Relaxed structures from a DFT study of these cases:
- dicarbonyl(methylcyclopentadienyl)(nitrosyl)molybdenum adsorbed on methylated amorphous SiO2 (a model of SiOCH), with 2.8 Si-CH3 and 1.4 OH per nm²
- the reaction O-H* + Mo(MeCp)(CO)2(NO) → O-Mo(CO)2(NO)* + MeCpH (Mo(MeCp)(CO)2(NO) = dicarbonyl(methylcyclopentadienyl)(nitrosyl)molybdenum) on methylated amorphous SiO2 (a model of SiOCH), with 2.8 Si-CH3 and 1.4 OH per nm²
- the reaction Mo(MeCp)(CO)2(NO) → Mo(MeCp)(CO)(NO)* + CO (Mo(MeCp)(CO)2(NO) = dicarbonyl(methylcyclopentadienyl)(nitrosyl)molybdenum) on methylated amorphous SiO2 (a model of SiOCH), with 2.8 Si-CH3 and 1.4 OH per nm²

They can include metastable forms and reference structures, such as a clean host or a free molecule. Learned potentials proposed many of the starting structures, and made any amorphous part.

A slab (C12H27MoNO59Si29), relaxed in r2SCAN+rVV10 with the first 34 atoms held:
129
Lattice="12.0481 0 0 -0.1842 12.0409 0 0 0 32.5" pbc="T T F"
H 6.495 8.504 6
H 1.397 2.37 6.221
H 5.891 4.253 6.189
H 11.44 11.547 6.236
O 0.269 11.59 6.618
O 0.771 2.226 6.933
O 8.161 3.645 7.092
H 10.634 4.226 7.212
Si 6.606 3.958 7.436
Si 6.571 8.685 7.449
Si 0.771 0.764 7.654
O 7.192 10.182 7.744
H 2.94 4.14 7.884
Si 9.444 3.98 8.027
O 5.941 2.668 8.148
O 7.549 7.546 8.092
O 5.076 8.57 8.086
O 2.237 0.405 8.21
O 6.488 5.182 8.481
O 9.145 0.083 8.704
O 11.695 0.874 8.784
O 9.067 5.368 8.81
O 3.884 10.753 8.875
O 9.703 2.679 8.951
Si 7.654 6.183 8.968
Si 7.948 10.878 9
Si 3.326 0.06 9.346
Si 10.2 1.178 9.301
Si 4.285 9.267 9.312
O 8.806 9.659 9.647
O 2.968 8.441 9.835
O 6.863 11.426 10.101
O 5.329 9.28 10.562
O 2.308 11.819 10.685
Si 3.013 4.298 9.333
O 3.006 5.892 9.474
O 4.473 1.164 9.664
Si 5.367 2.516 9.67
O 4.383 3.746 9.99
O 1.803 3.594 10.157
O 7.3 6.467 10.514
Si 2.848 7.025 10.585
O 6.539 2.632 10.807
O 10.327 1.087 10.904
Si 9.206 9.475 11.209
O 1.409 6.796 11.3
O 10.693 10.006 11.464
O 11.728 3.257 11.552
O 4.136 7.034 11.585
Si 1.299 3.317 11.674
O 9.014 7.964 11.72
Si 7.1 11.466 11.713
Si 10.472 2.325 11.938
O 9.046 3.152 11.883
Si 4.966 8.405 11.919
Si 7.58 2.413 12.034
Si 7.666 7.092 11.951
Si 2.001 0.293 12.131
O 7.936 0.849 12.053
O 8.19 10.356 12.094
O 1.964 1.928 12.225
O 0.31 11.83 12.325
O 6.406 7.972 12.519
O 1.684 4.575 12.65
O 5.874 11.264 12.744
Si 1.155 6.124 12.762
Si 11.443 10.588 12.769
O 3.969 9.258 12.858
O 7.983 5.957 13.03
O 0.299 9.354 13.274
O 2.727 11.624 13.27
O 10.774 1.803 13.426
O 11.689 6.131 13.351
O 7.064 2.752 13.535
H 9.213 3.902 13.737
O 1.927 7.165 13.759
O 10.396 11.208 13.86
Si 3.35 10.282 13.956
Si 1.136 8.48 14.358
Si 5.972 11.238 14.41
Si 10.319 0.664 14.484
O 9.149 4.28 14.625
Si 8.482 5.774 14.571
H 7.047 9.104 14.72
H 8.277 10.358 14.726
O 8.772 0.991 14.8
O 6.227 0.724 14.929
Si 7.39 1.856 14.897
Si 11.281 6.497 14.926
O 9.689 6.818 14.936
O 2.274 9.494 14.885
O 4.531 10.72 14.938
C 7.271 10.117 15.057
H 1.7 1.718 15.233
H 6.208 5.479 15.428
O 0.039 7.866 15.373
H 4.346 1.818 15.714
H 11.408 4.184 15.741
C 7.085 6.053 15.729
H 6.813 7.111 15.718
O 11.206 0.823 15.825
C 2.172 2.07 16.138
H 0.849 5.085 16.073
C 11.806 5.147 16.056
H 7.235 10.133 16.149
H 11.537 0.009 16.228
C 3.564 2.125 16.392
C 7.269 2.76 16.488
H 6.402 3.42 16.51
H 8.161 3.34 16.708
H 7.341 5.792 16.757
O 0.411 10.63 16.973
H 11.474 5.346 17.077
H 7.137 2.006 17.27
C 1.488 2.54 17.297
H 0.418 2.606 17.41
N 1.282 11.322 17.381
C 3.739 2.643 17.715
Mo 2.639 0.558 17.878
O 5.039 10.816 17.927
C 4.073 11.437 17.91
H 4.682 2.821 18.21
C 2.456 2.909 18.27
H 2.145 4.628 19.485
C 2.178 3.54 19.594
C 2.378 0.233 19.815
H 1.218 3.216 19.995
H 2.953 3.303 20.322
O 2.194 0.113 20.944

A slab (C12H27MoNO59Si29), relaxed in r2SCAN+rVV10 with the first 34 atoms held:
129
Lattice="12.0481 0 0 -0.1842 12.0409 0 0 0 32.5" pbc="T T F"
H 6.495 8.504 6
H 1.397 2.37 6.221
H 5.891 4.253 6.189
H 11.44 11.547 6.236
O 0.269 11.59 6.618
O 0.771 2.226 6.933
O 8.161 3.645 7.092
H 10.634 4.226 7.212
Si 6.606 3.958 7.436
Si 6.571 8.685 7.449
Si 0.771 0.764 7.654
O 7.192 10.182 7.744
H 2.94 4.14 7.884
Si 9.444 3.98 8.027
O 5.941 2.668 8.148
O 7.549 7.546 8.092
O 5.076 8.57 8.086
O 2.237 0.405 8.21
O 6.488 5.182 8.481
O 9.145 0.083 8.704
O 11.695 0.874 8.784
O 9.067 5.368 8.81
O 3.884 10.753 8.875
O 9.703 2.679 8.951
Si 7.654 6.183 8.968
Si 7.948 10.878 9
Si 3.326 0.06 9.346
Si 10.2 1.178 9.301
Si 4.285 9.267 9.312
O 8.806 9.659 9.647
O 2.968 8.441 9.835
O 6.863 11.426 10.101
O 5.329 9.28 10.562
O 2.308 11.819 10.685
Si 3.014 4.297 9.331
O 3.007 5.892 9.471
O 4.473 1.164 9.662
Si 5.367 2.514 9.671
O 4.384 3.746 9.99
O 1.801 3.596 10.151
O 7.308 6.463 10.517
Si 2.847 7.024 10.582
O 6.533 2.624 10.817
O 10.323 1.084 10.902
Si 9.202 9.482 11.212
O 1.406 6.795 11.295
O 11.727 3.258 11.544
O 10.683 10.024 11.476
O 4.134 7.032 11.583
Si 1.298 3.313 11.667
O 9.018 7.969 11.721
Si 7.091 11.469 11.714
Si 10.465 2.331 11.926
O 9.04 3.156 11.866
Si 4.967 8.402 11.918
Si 7.58 2.412 12.043
Si 7.674 7.092 11.952
Si 2.007 0.294 12.133
O 7.934 0.846 12.071
O 8.177 10.354 12.094
O 1.968 1.928 12.214
O 0.316 11.83 12.33
O 6.408 7.964 12.517
O 1.686 4.574 12.643
O 5.856 11.269 12.735
Si 1.159 6.12 12.758
Si 11.439 10.601 12.779
O 3.975 9.248 12.869
O 8.004 5.967 13.038
O 0.276 9.349 13.285
O 2.737 11.616 13.26
O 10.752 1.807 13.412
O 11.702 6.125 13.371
O 7.091 2.762 13.55
O 1.936 7.168 13.745
H 9.214 3.888 13.753
O 10.406 11.229 13.88
Si 3.355 10.282 13.958
Si 1.141 8.477 14.345
Si 5.961 11.25 14.402
Si 10.327 0.687 14.5
O 9.186 4.291 14.631
Si 8.508 5.779 14.576
H 7.054 9.111 14.687
H 8.271 10.383 14.659
O 6.234 0.727 14.922
O 8.79 1.016 14.867
Si 7.385 1.864 14.922
Si 11.303 6.485 14.948
O 2.266 9.5 14.883
O 4.533 10.714 14.948
O 9.712 6.823 14.959
C 7.277 10.128 15.016
H 6.248 5.437 15.446
O 0.069 7.858 15.388
C 7.103 6.051 15.729
H 6.791 7.097 15.675
O 11.279 0.772 15.799
H 11.436 4.175 15.771
H 0.866 5.09 16.127
C 11.824 5.142 16.09
H 7.272 10.156 16.106
H 10.136 9.791 16.206
H 11.007 1.341 16.53
C 7.234 2.766 16.51
H 6.31 3.342 16.556
H 8.079 3.418 16.715
H 7.365 5.829 16.764
H 11.469 5.341 17.104
H 0.325 11.167 17.081
C 10.13 9.508 17.248
H 7.184 2.006 17.293
H 8.201 8.414 17.458
H 1.151 9.679 17.539
C 9.114 8.771 17.91
C 0.431 10.43 17.877
C 11.176 9.773 18.182
O 10.187 1.668 18.254
O 6.182 11.398 18.341
N 9.837 0.576 18.553
C 7.295 11.231 18.583
H 0.849 10.919 18.757
Mo 9.216 10.909 18.943
C 9.506 8.584 19.258
C 10.779 9.214 19.428
H 8.95 8.056 20.017
H 11.362 9.229 20.336
C 8.918 11.316 20.86
O 8.787 11.528 21.981

A slab (C12H27MoNO59Si29), relaxed in r2SCAN+rVV10 with the first 34 atoms held:
129
Lattice="12.0481 0 0 -0.1842 12.0409 0 0 0 32.5" pbc="T T F"
H 6.495 8.504 6
H 1.397 2.37 6.221
H 5.891 4.253 6.189
H 11.44 11.547 6.236
O 0.269 11.59 6.618
O 0.771 2.226 6.933
O 8.161 3.645 7.092
H 10.634 4.226 7.212
Si 6.606 3.958 7.436
Si 6.571 8.685 7.449
Si 0.771 0.764 7.654
O 7.192 10.182 7.744
H 2.94 4.14 7.884
Si 9.444 3.98 8.027
O 5.941 2.668 8.148
O 7.549 7.546 8.092
O 5.076 8.57 8.086
O 2.237 0.405 8.21
O 6.488 5.182 8.481
O 9.145 0.083 8.704
O 11.695 0.874 8.784
O 9.067 5.368 8.81
O 3.884 10.753 8.875
O 9.703 2.679 8.951
Si 7.654 6.183 8.968
Si 7.948 10.878 9
Si 3.326 0.06 9.346
Si 10.2 1.178 9.301
Si 4.285 9.267 9.312
O 8.806 9.659 9.647
O 2.968 8.441 9.835
O 6.863 11.426 10.101
O 5.329 9.28 10.562
O 2.308 11.819 10.685
Si 3.019 4.303 9.332
O 3.018 5.897 9.474
O 4.474 1.164 9.665
Si 5.37 2.515 9.671
O 4.385 3.745 9.991
O 1.805 3.607 10.156
O 7.298 6.472 10.511
Si 2.848 7.026 10.588
O 6.54 2.634 10.812
O 10.331 1.084 10.902
Si 9.206 9.477 11.21
O 1.41 6.779 11.301
O 10.691 10.016 11.459
O 11.734 3.256 11.551
O 4.131 7.041 11.593
Si 1.304 3.32 11.669
O 9.015 7.965 11.72
Si 7.101 11.467 11.714
Si 10.478 2.321 11.935
O 9.054 3.149 11.883
Si 7.664 7.096 11.949
Si 4.965 8.411 11.924
O 7.942 0.849 12.046
Si 7.586 2.412 12.037
Si 2.012 0.299 12.131
O 8.191 10.358 12.096
O 1.979 1.935 12.219
O 0.321 11.838 12.321
O 6.408 7.981 12.517
O 1.689 4.568 12.663
Si 1.16 6.12 12.773
Si 11.458 10.59 12.757
O 5.877 11.272 12.752
O 3.976 9.266 12.87
O 7.967 5.954 13.023
O 0.321 9.35 13.237
O 2.741 11.633 13.267
O 10.789 1.789 13.417
O 11.704 6.112 13.385
O 7.079 2.745 13.542
H 9.242 3.931 13.702
O 1.934 7.174 13.751
O 10.437 11.208 13.871
Si 3.356 10.292 13.965
Si 1.144 8.488 14.341
Si 5.975 11.242 14.418
Si 10.327 0.66 14.487
O 9.195 4.305 14.592
Si 8.487 5.782 14.56
H 4.01 2.296 14.72
H 7.022 9.094 14.748
H 8.271 10.332 14.71
O 8.779 0.956 14.79
O 6.24 0.726 14.945
Si 7.412 1.847 14.905
Si 11.261 6.528 14.939
O 9.672 6.862 14.898
O 2.259 9.52 14.886
H 1.456 3.119 14.965
O 4.532 10.732 14.955
C 7.267 10.11 15.06
O 0.034 7.9 15.357
H 6.252 5.382 15.46
C 3.381 2.171 15.589
C 2.029 2.594 15.715
C 7.101 6.008 15.738
H 6.763 7.046 15.716
H 0.013 0.704 15.917
O 11.11 0.841 15.889
H 11.337 4.254 15.881
O 3.8 6.471 16.061
C 11.72 5.236 16.158
H 7.258 10.143 16.153
H 0.759 5.187 16.255
C 7.347 2.753 16.491
H 6.462 3.385 16.555
N 3.62 5.432 16.572
H 8.232 3.358 16.666
C 3.753 1.538 16.801
H 7.385 5.773 16.765
H 4.714 1.088 16.999
C 1.577 2.22 17.01
H 11.325 5.497 17.144
H 7.275 2.007 17.287
Mo 3.276 3.814 17.331
H 0.59 2.403 17.412
C 2.639 1.549 17.691
C 4.825 3.968 18.545
C 2.183 4.67 18.728
H 2.061 11.877 18.905
C 2.557 0.877 19.024
O 5.732 4.027 19.252
H 3.522 0.877 19.529
O 1.495 5.143 19.52
H 1.832 1.368 19.673

A slab (C12H27MoNO59Si29), relaxed in r2SCAN+rVV10 with the first 34 atoms held:
129
Lattice="12.0481 0 0 -0.1842 12.0409 0 0 0 32.5" pbc="T T F"
H 6.495 8.504 6
H 1.397 2.37 6.221
H 5.891 4.253 6.189
H 11.44 11.547 6.236
O 0.269 11.59 6.618
O 0.771 2.226 6.933
O 8.161 3.645 7.092
H 10.634 4.226 7.212
Si 6.606 3.958 7.436
Si 6.571 8.685 7.449
Si 0.771 0.764 7.654
O 7.192 10.182 7.744
H 2.94 4.14 7.884
Si 9.444 3.98 8.027
O 5.941 2.668 8.148
O 7.549 7.546 8.092
O 5.076 8.57 8.086
O 2.237 0.405 8.21
O 6.488 5.182 8.481
O 9.145 0.083 8.704
O 11.695 0.874 8.784
O 9.067 5.368 8.81
O 3.884 10.753 8.875
O 9.703 2.679 8.951
Si 7.654 6.183 8.968
Si 7.948 10.878 9
Si 3.326 0.06 9.346
Si 10.2 1.178 9.301
Si 4.285 9.267 9.312
O 8.806 9.659 9.647
O 2.968 8.441 9.835
O 6.863 11.426 10.101
O 5.329 9.28 10.562
O 2.308 11.819 10.685
Si 3.012 4.299 9.332
O 3.012 5.893 9.467
O 4.474 1.164 9.664
Si 5.366 2.516 9.669
O 4.38 3.744 9.991
O 1.799 3.601 10.157
O 7.309 6.465 10.517
Si 2.853 7.023 10.581
O 6.542 2.642 10.8
O 10.324 1.082 10.904
Si 9.211 9.481 11.209
O 1.415 6.787 11.297
O 10.699 10.012 11.46
O 11.733 3.247 11.563
O 4.141 7.033 11.579
Si 1.304 3.313 11.674
O 9.02 7.971 11.722
Si 7.097 11.466 11.714
Si 10.474 2.315 11.942
O 9.05 3.147 11.888
Si 4.97 8.404 11.92
Si 7.576 2.42 12.031
Si 7.675 7.095 11.954
Si 2.014 0.291 12.135
O 7.922 0.854 12.053
O 8.196 10.365 12.093
O 1.977 1.927 12.221
O 0.322 11.83 12.333
O 6.412 7.972 12.518
O 1.692 4.569 12.656
O 5.873 11.255 12.747
Si 1.165 6.119 12.761
Si 11.453 10.588 12.766
O 3.977 9.246 12.873
O 7.996 5.966 13.038
O 0.306 9.346 13.264
O 2.748 11.612 13.257
O 10.772 1.78 13.426
O 11.703 6.13 13.356
O 7.053 2.772 13.527
H 9.226 3.9 13.7
O 1.941 7.163 13.753
O 10.406 11.204 13.858
Si 3.356 10.279 13.963
Si 1.144 8.475 14.348
Si 5.965 11.25 14.413
Si 10.284 0.645 14.478
O 9.196 4.273 14.592
Si 8.514 5.762 14.572
H 8.271 10.351 14.701
O 8.737 0.983 14.769
H 7.024 9.116 14.783
O 6.201 0.739 14.917
Si 7.364 1.864 14.884
Si 11.307 6.486 14.937
O 2.269 9.498 14.89
O 9.714 6.805 14.954
O 4.535 10.707 14.955
H 1.406 1.972 15.129
C 7.271 10.14 15.069
O 0.056 7.867 15.375
H 6.273 5.382 15.489
H 3.785 3.113 15.669
H 11.466 4.172 15.743
C 7.125 6.011 15.747
H 6.799 7.052 15.702
C 2.146 1.612 15.828
O 11.125 0.708 15.852
C 3.4 2.207 16.114
H 0.904 5.088 16.058
C 11.86 5.138 16.056
H 7.277 10.196 16.161
H 10.847 1.332 16.53
C 7.321 2.754 16.488
C 2.042 0.425 16.618
H 6.416 3.347 16.619
H 8.186 3.395 16.631
H 1.019 11.788 16.622
H 7.416 5.801 16.777
C 4.062 1.397 17.082
H 11.547 5.324 17.085
H 7.335 1.989 17.269
C 3.227 0.284 17.38
H 5.044 1.565 17.493
H 3.908 10.413 17.664
Mo 2.109 2.312 18.069
C 0.163 2.41 18.225
O 11.051 2.442 18.232
C 3.393 11.172 18.259
N 2.276 4.074 18.483
O 2.392 5.221 18.688
H 2.503 10.711 18.687
H 4.053 11.473 19.073
C 2.235 1.747 19.967
O 2.342 1.387 21.053

A slab (C12H27MoNO59Si29), relaxed in r2SCAN+rVV10 with the first 34 atoms held:
129
Lattice="12.0481 0 0 -0.1842 12.0409 0 0 0 32.5" pbc="T T F"
H 6.495 8.504 6
H 1.397 2.37 6.221
H 5.891 4.253 6.189
H 11.44 11.547 6.236
O 0.269 11.59 6.618
O 0.771 2.226 6.933
O 8.161 3.645 7.092
H 10.634 4.226 7.212
Si 6.606 3.958 7.436
Si 6.571 8.685 7.449
Si 0.771 0.764 7.654
O 7.192 10.182 7.744
H 2.94 4.14 7.884
Si 9.444 3.98 8.027
O 5.941 2.668 8.148
O 7.549 7.546 8.092
O 5.076 8.57 8.086
O 2.237 0.405 8.21
O 6.488 5.182 8.481
O 9.145 0.083 8.704
O 11.695 0.874 8.784
O 9.067 5.368 8.81
O 3.884 10.753 8.875
O 9.703 2.679 8.951
Si 7.654 6.183 8.968
Si 7.948 10.878 9
Si 3.326 0.06 9.346
Si 10.2 1.178 9.301
Si 4.285 9.267 9.312
O 8.806 9.659 9.647
O 2.968 8.441 9.835
O 6.863 11.426 10.101
O 5.329 9.28 10.562
O 2.308 11.819 10.685
Si 3.007 4.305 9.328
O 3.025 5.9 9.462
O 4.477 1.159 9.662
Si 5.362 2.516 9.668
O 4.367 3.737 9.992
O 1.774 3.634 10.138
O 7.311 6.467 10.518
Si 2.851 7.024 10.578
O 6.534 2.639 10.805
O 10.325 1.09 10.905
Si 9.201 9.488 11.215
O 1.408 6.795 11.285
O 10.675 10.047 11.484
O 11.724 3.259 11.564
O 4.135 7.033 11.586
Si 1.297 3.327 11.659
O 9.021 7.975 11.723
Si 7.089 11.471 11.714
Si 10.466 2.327 11.942
O 9.039 3.154 11.885
Si 4.97 8.4 11.917
Si 7.571 2.418 12.034
Si 7.678 7.095 11.954
Si 2.007 0.308 12.125
O 7.928 0.853 12.05
O 8.172 10.356 12.1
O 1.987 1.938 12.154
O 0.317 11.849 12.342
O 6.41 7.967 12.518
O 1.693 4.582 12.638
Si 1.161 6.125 12.75
O 5.86 11.28 12.748
Si 11.435 10.619 12.788
O 3.978 9.253 12.866
O 8.007 5.969 13.038
O 0.275 9.363 13.282
O 2.737 11.628 13.258
O 10.75 1.805 13.432
O 11.702 6.132 13.355
O 7.045 2.755 13.532
H 9.221 3.889 13.73
O 1.933 7.182 13.735
Si 3.348 10.287 13.944
O 10.419 11.244 13.904
Si 1.129 8.482 14.342
Si 5.952 11.256 14.412
Si 10.284 0.696 14.516
O 9.163 4.266 14.618
Si 8.504 5.763 14.578
H 7.025 9.12 14.733
H 8.258 10.373 14.724
O 8.724 0.98 14.795
O 6.185 0.736 14.95
Si 7.353 1.865 14.9
O 1.626 2.206 14.898
Si 11.309 6.474 14.939
O 2.255 9.513 14.878
O 9.717 6.792 14.967
O 4.515 10.719 14.951
C 7.253 10.135 15.06
H 6.238 5.433 15.447
O 0.06 7.856 15.381
C 7.102 6.034 15.732
H 6.804 7.084 15.697
H 11.453 4.156 15.751
O 11.006 0.884 15.947
H 11.96 0.823 16.037
N 1.91 2.064 16.03
H 0.906 5.058 16.041
C 11.862 5.12 16.054
H 7.231 10.156 16.153
C 7.248 2.757 16.499
H 6.309 3.306 16.594
H 8.082 3.429 16.671
H 7.362 5.801 16.765
H 2.65 10.949 16.906
H 11.558 5.316 17.084
H 5.039 0.402 17.226
H 7.266 1.985 17.272
Mo 2.361 1.793 17.764
C 2.861 11.585 17.752
C 4.222 0.327 17.929
C 3.118 3.617 17.897
O 3.621 4.649 17.974
C 0.614 2.467 18.415
O 11.649 2.819 18.826
C 2.029 11.776 18.885
H 5.719 2.436 19.063
H 1.075 11.304 19.063
C 4.128 0.997 19.183
C 2.886 0.636 19.767
C 5.174 1.859 19.809
H 5.898 1.238 20.343
H 4.737 2.553 20.527
H 2.525 0.975 20.727

A slab (C4H20O56Si29), relaxed in r2SCAN+rVV10 with the first 34 atoms held:
109
Lattice="12.0481 0 0 -0.1842 12.0409 0 0 0 32.5" pbc="T T F"
H 6.495 8.504 6
H 1.397 2.37 6.221
H 5.891 4.253 6.189
H 11.44 11.547 6.236
O 0.269 11.59 6.618
O 0.771 2.226 6.933
O 8.161 3.645 7.092
H 10.634 4.226 7.212
Si 6.606 3.958 7.436
Si 6.571 8.685 7.449
Si 0.771 0.764 7.654
O 7.192 10.182 7.744
H 2.94 4.14 7.884
Si 9.444 3.98 8.027
O 5.941 2.668 8.148
O 7.549 7.546 8.092
O 5.076 8.57 8.086
O 2.237 0.405 8.21
O 6.488 5.182 8.481
O 9.145 0.083 8.704
O 11.695 0.874 8.784
O 9.067 5.368 8.81
O 3.884 10.753 8.875
O 9.703 2.679 8.951
Si 7.654 6.183 8.968
Si 7.948 10.878 9
Si 3.326 0.06 9.346
Si 10.2 1.178 9.301
Si 4.285 9.267 9.312
O 8.806 9.659 9.647
O 2.968 8.441 9.835
O 6.863 11.426 10.101
O 5.329 9.28 10.562
O 2.308 11.819 10.685
Si 3.013 4.298 9.331
O 3.009 5.892 9.468
O 4.473 1.164 9.663
Si 5.366 2.515 9.669
O 4.381 3.745 9.99
O 1.799 3.597 10.151
O 7.308 6.466 10.516
Si 2.85 7.023 10.581
O 6.539 2.632 10.805
O 10.325 1.085 10.904
Si 9.202 9.484 11.213
O 1.409 6.793 11.293
O 10.68 10.034 11.479
O 11.73 3.253 11.553
O 4.138 7.031 11.58
Si 1.302 3.314 11.669
O 9.02 7.971 11.721
Si 7.091 11.468 11.714
Si 10.468 2.326 11.935
O 9.043 3.152 11.878
Si 4.969 8.401 11.918
Si 7.576 2.416 12.036
Si 7.675 7.093 11.953
Si 2.011 0.294 12.133
O 7.927 0.85 12.061
O 8.181 10.358 12.097
O 1.974 1.928 12.214
O 0.32 11.833 12.34
O 6.41 7.968 12.517
O 1.692 4.573 12.644
O 5.862 11.262 12.742
Si 1.162 6.119 12.756
Si 11.439 10.603 12.783
O 3.972 9.246 12.865
O 8 5.965 13.036
O 0.279 9.35 13.281
O 2.741 11.617 13.262
O 10.763 1.801 13.422
O 11.703 6.122 13.36
O 7.06 2.767 13.533
H 9.212 3.892 13.741
O 1.936 7.169 13.743
O 10.422 11.233 13.899
Si 3.357 10.278 13.956
Si 1.137 8.475 14.345
Si 5.963 11.25 14.409
Si 10.299 0.691 14.506
O 9.166 4.279 14.625
Si 8.501 5.773 14.576
H 7.058 9.123 14.721
H 8.278 10.388 14.713
O 8.757 1.018 14.819
O 6.209 0.735 14.92
Si 7.361 1.873 14.903
Si 11.301 6.479 14.939
O 2.26 9.504 14.88
O 4.533 10.707 14.949
O 9.712 6.81 14.951
C 7.276 10.14 15.052
H 6.229 5.479 15.443
O 0.06 7.855 15.379
C 7.107 6.056 15.737
H 6.834 7.113 15.722
H 11.43 4.166 15.776
O 11.098 0.877 15.901
H 11.911 0.392 16.039
H 0.874 5.074 16.088
C 11.831 5.133 16.073
H 7.256 10.158 16.144
C 7.221 2.774 16.492
H 6.3 3.355 16.54
H 8.068 3.422 16.691
H 7.368 5.797 16.763
H 11.503 5.344 17.093
H 7.17 2.014 17.276

A slab (C6H19MoNO59Si29), relaxed in r2SCAN+rVV10 with the first 34 atoms held:
115
Lattice="12.0481 0 0 -0.1842 12.0409 0 0 0 32.5" pbc="T T F"
H 6.495 8.504 6
H 1.397 2.37 6.221
H 5.891 4.253 6.189
H 11.44 11.547 6.236
O 0.269 11.59 6.618
O 0.771 2.226 6.933
O 8.161 3.645 7.092
H 10.634 4.226 7.212
Si 6.606 3.958 7.436
Si 6.571 8.685 7.449
Si 0.771 0.764 7.654
O 7.192 10.182 7.744
H 2.94 4.14 7.884
Si 9.444 3.98 8.027
O 5.941 2.668 8.148
O 7.549 7.546 8.092
O 5.076 8.57 8.086
O 2.237 0.405 8.21
O 6.488 5.182 8.481
O 9.145 0.083 8.704
O 11.695 0.874 8.784
O 9.067 5.368 8.81
O 3.884 10.753 8.875
O 9.703 2.679 8.951
Si 7.654 6.183 8.968
Si 7.948 10.878 9
Si 3.326 0.06 9.346
Si 10.2 1.178 9.301
Si 4.285 9.267 9.312
O 8.806 9.659 9.647
O 2.968 8.441 9.835
O 6.863 11.426 10.101
O 5.329 9.28 10.562
O 2.308 11.819 10.685
Si 3.015 4.299 9.33
O 3.013 5.894 9.467
O 4.473 1.164 9.662
Si 5.366 2.515 9.669
O 4.383 3.745 9.99
O 1.802 3.6 10.15
O 7.31 6.462 10.518
Si 2.85 7.023 10.579
O 6.537 2.628 10.806
O 10.324 1.088 10.904
Si 9.204 9.481 11.212
O 1.407 6.792 11.286
O 11.727 3.262 11.539
O 10.682 10.029 11.475
O 4.136 7.031 11.582
Si 1.299 3.317 11.666
O 9.02 7.969 11.721
Si 7.093 11.466 11.715
Si 10.466 2.336 11.924
O 9.039 3.157 11.869
Si 4.969 8.4 11.918
Si 7.576 2.414 12.034
Si 7.676 7.09 11.955
Si 2.007 0.295 12.133
O 7.929 0.848 12.064
O 8.18 10.354 12.096
O 1.966 1.93 12.213
O 0.316 11.834 12.334
O 6.409 7.964 12.517
O 1.684 4.576 12.644
Si 1.155 6.124 12.75
O 5.864 11.258 12.743
Si 11.433 10.607 12.782
O 3.973 9.247 12.865
O 8.006 5.964 13.041
O 0.269 9.356 13.29
O 2.739 11.617 13.26
O 10.76 1.823 13.416
O 11.694 6.131 13.351
O 7.066 2.765 13.533
O 1.928 7.173 13.739
H 9.216 3.883 13.753
O 10.396 11.244 13.874
Si 3.353 10.279 13.956
Si 1.132 8.48 14.347
Si 5.962 11.244 14.409
Si 10.31 0.7 14.488
O 9.166 4.272 14.636
Si 8.501 5.768 14.583
H 7.063 9.118 14.73
H 8.277 10.389 14.725
O 8.762 1.015 14.828
O 6.211 0.729 14.917
Si 7.361 1.867 14.9
Si 11.305 6.48 14.933
O 2.261 9.501 14.88
O 4.53 10.707 14.948
O 9.714 6.799 14.964
C 7.274 10.137 15.059
O 0.06 7.853 15.384
H 6.236 5.453 15.454
H 11.435 4.166 15.739
C 7.104 6.048 15.739
H 6.814 7.101 15.704
O 11.183 0.862 15.834
H 0.902 5.051 16.018
C 11.86 5.122 16.044
H 7.245 10.156 16.151
C 7.203 2.768 16.489
H 6.261 3.316 16.535
H 8.02 3.454 16.687
H 7.368 5.813 16.771
H 11.565 5.327 17.075
H 7.173 2.014 17.28
Mo 11.042 1.157 17.741
C 10.342 2.849 18.387
C 9.468 0.348 18.529
O 9.905 3.849 18.752
O 8.332 11.917 18.971
N 11.877 0.972 19.343
O 0.468 0.796 20.303
